Relaxed crystal structures

Ca2Pt5Be4 (Fmmm), relaxed in r2SCAN:
{"group": "Fmmm", "cell": {"a": 5.545, "b": 9.56, "c": 12.985}, "sites": [["Ca", "8i", 0, 0, 0.3675], ["Pt", "4a", 0, 0, 0], ["Pt", "8e", 0.25, 0.25, 0], ["Pt", "8f", 0.25, 0.25, 0.25], ["Be", "16m", 0, 0.1595, 0.13]]}

TaPtBe (Pnma), relaxed in r2SCAN:
{"group": "Pnma", "cell": {"a": 6.329, "b": 3.539, "c": 7.215}, "sites": [["Ta", "4c", -0.0213, 0.25, 0.6702], ["Be", "4c", 0.2275, 0.25, 0.1258], ["Pt", "4c", 0.8487, 0.25, 0.069]]}

TaPt2Be (P4/mmm), relaxed in r2SCAN:
{"group": "P4/mmm", "cell": {"a": 2.804, "c": 6.965}, "sites": [["Ta", "1a", 0, 0, 0], ["Be", "1b", 0, 0, 0.5], ["Pt", "2h", 0.5, 0.5, 0.2919]]}

Ta6Pt8Be15 (Fm-3m), relaxed in r2SCAN:
{"group": "Fm-3m", "cell": {"a": 11.131}, "sites": [["Ta", "24e", 0.1955, 0, 0], ["Pt", "32f", 0.374, 0.374, 0.374], ["Be", "32f", 0.1681, 0.1681, 0.1681], ["Be", "24d", 0, 0.25, 0.25], ["Be", "4b", 0.5, 0.5, 0.5]]}

Ti2PtBe (Pmmn), relaxed in r2SCAN:
{"group": "Pmmn", "origin": 2, "cell": {"a": 4.393, "b": 5.485, "c": 4.757}, "sites": [["Ti", "4e", 0.25, 0.5074, 0.1854], ["Pt", "2a", 0.25, 0.25, 0.6531], ["Be", "2b", 0.25, 0.75, 0.665]]}

Ti2PtBe2 (P4/mbm), relaxed in r2SCAN:
{"group": "P4/mbm", "cell": {"a": 6.131, "c": 3.363}, "sites": [["Ti", "4h", 0.1707, 0.6707, 0.5], ["Pt", "2a", 0, 0, 0], ["Be", "4g", 0.3748, 0.8748, 0]]}

Hf2PtBe3 (P63/mmc), relaxed in PBEsol:
{"group": "P6_3/mmc", "cell": {"a": 4.91, "c": 7.746}, "sites": [["Hf", "4f", "1/3", "2/3", 0.5503], ["Pt", "2a", 0, 0, 0], ["Be", "6h", 0.167, 0.334, 0.25]]}

CaIr2Be3 (P6/mmm), relaxed in PBEsol:
{"group": "P6/mmm", "cell": {"a": 5.167, "c": 3.534}, "sites": [["Ca", "1a", 0, 0, 0], ["Ir", "2c", "1/3", "2/3", 0], ["Be", "3g", 0.5, 0, 0.5]]}

IrPtBe4 (F222), relaxed in r2SCAN:
{"group": "F222", "cell": {"a": 7.242, "b": 4.185, "c": 8.112}, "sites": [["Ir", "4a", 0, 0, 0], ["Pt", "4c", 0.25, 0.25, 0.25], ["Be", "8e", 0.3335, 0, 0], ["Be", "8j", 0.5806, 0.25, 0.25]]}

Ti4Pt3Be5 (Amm2), relaxed in r2SCAN:
{"group": "Amm2", "cell": {"a": 7.856, "b": 4.682, "c": 8.356}, "sites": [["Ti", "4c", 0.3101, 0, 0.333], ["Ti", "4c", 0.1984, 0, 0.6674], ["Pt", "4c", 0.2633, 0, 0.9883], ["Pt", "2a", 0, 0, 0.1916], ["Be", "4d", 0, 0.2507, 0.9309], ["Be", "2b", 0.5, 0, 0.8239], ["Be", "4e", 0.5, 0.2537, 0.0866]]}

Ti8Pt5Be11 (Pmm2), relaxed in r2SCAN:
{"group": "Pmm2", "cell": {"a": 7.74, "b": 4.695, "c": 8.277}, "sites": [["Ti", "2e", 0.3122, 0, 0.335], ["Ti", "2f", 0.3079, 0.5, 0.8366], ["Ti", "2e", 0.1961, 0, 0.6673], ["Ti", "2f", 0.1952, 0.5, 0.172], ["Pt", "2e", 0.261, 0, 0.9884], ["Pt", "2f", 0.2531, 0.5, 0.5038], ["Pt", "1a", 0, 0, 0.194], ["Be", "1b", 0, 0.5, 0.6716], ["Be", "2g", 0, 0.2534, 0.9208], ["Be", "2g", 0, 0.2461, 0.4331], ["Be", "1c", 0.5, 0, 0.8243], ["Be", "1d", 0.5, 0.5, 0.3338], ["Be", "2h", 0.5, 0.2542, 0.0893], ["Be", "2h", 0.5, 0.2461, 0.5878]]}

IrPtBe4 (P6222), relaxed in r2SCAN:
{"group": "P6_222", "cell": {"a": 4.192, "c": 12.109}, "sites": [["Ir", "3c", 0.5, 0, 0], ["Pt", "3d", 0.5, 0, 0.5], ["Be", "6i", 0.1645, 0.329, 0], ["Be", "6j", 0.1681, 0.3362, 0.5]]}

RhPtBe4 (F222), relaxed in r2SCAN:
{"group": "F222", "cell": {"a": 7.171, "b": 4.186, "c": 8.106}, "sites": [["Rh", "4a", 0, 0, 0], ["Pt", "4c", 0.25, 0.25, 0.25], ["Be", "8e", 0.333, 0, 0], ["Be", "8j", 0.5822, 0.25, 0.25]]}

RhPtBe4 (F222), relaxed in revTPSS:
{"group": "F222", "cell": {"a": 7.135, "b": 4.189, "c": 8.079}, "sites": [["Rh", "4a", 0, 0, 0], ["Pt", "4c", 0.25, 0.25, 0.25], ["Be", "8e", 0.3342, 0, 0], ["Be", "8j", 0.5833, 0.25, 0.25]]}
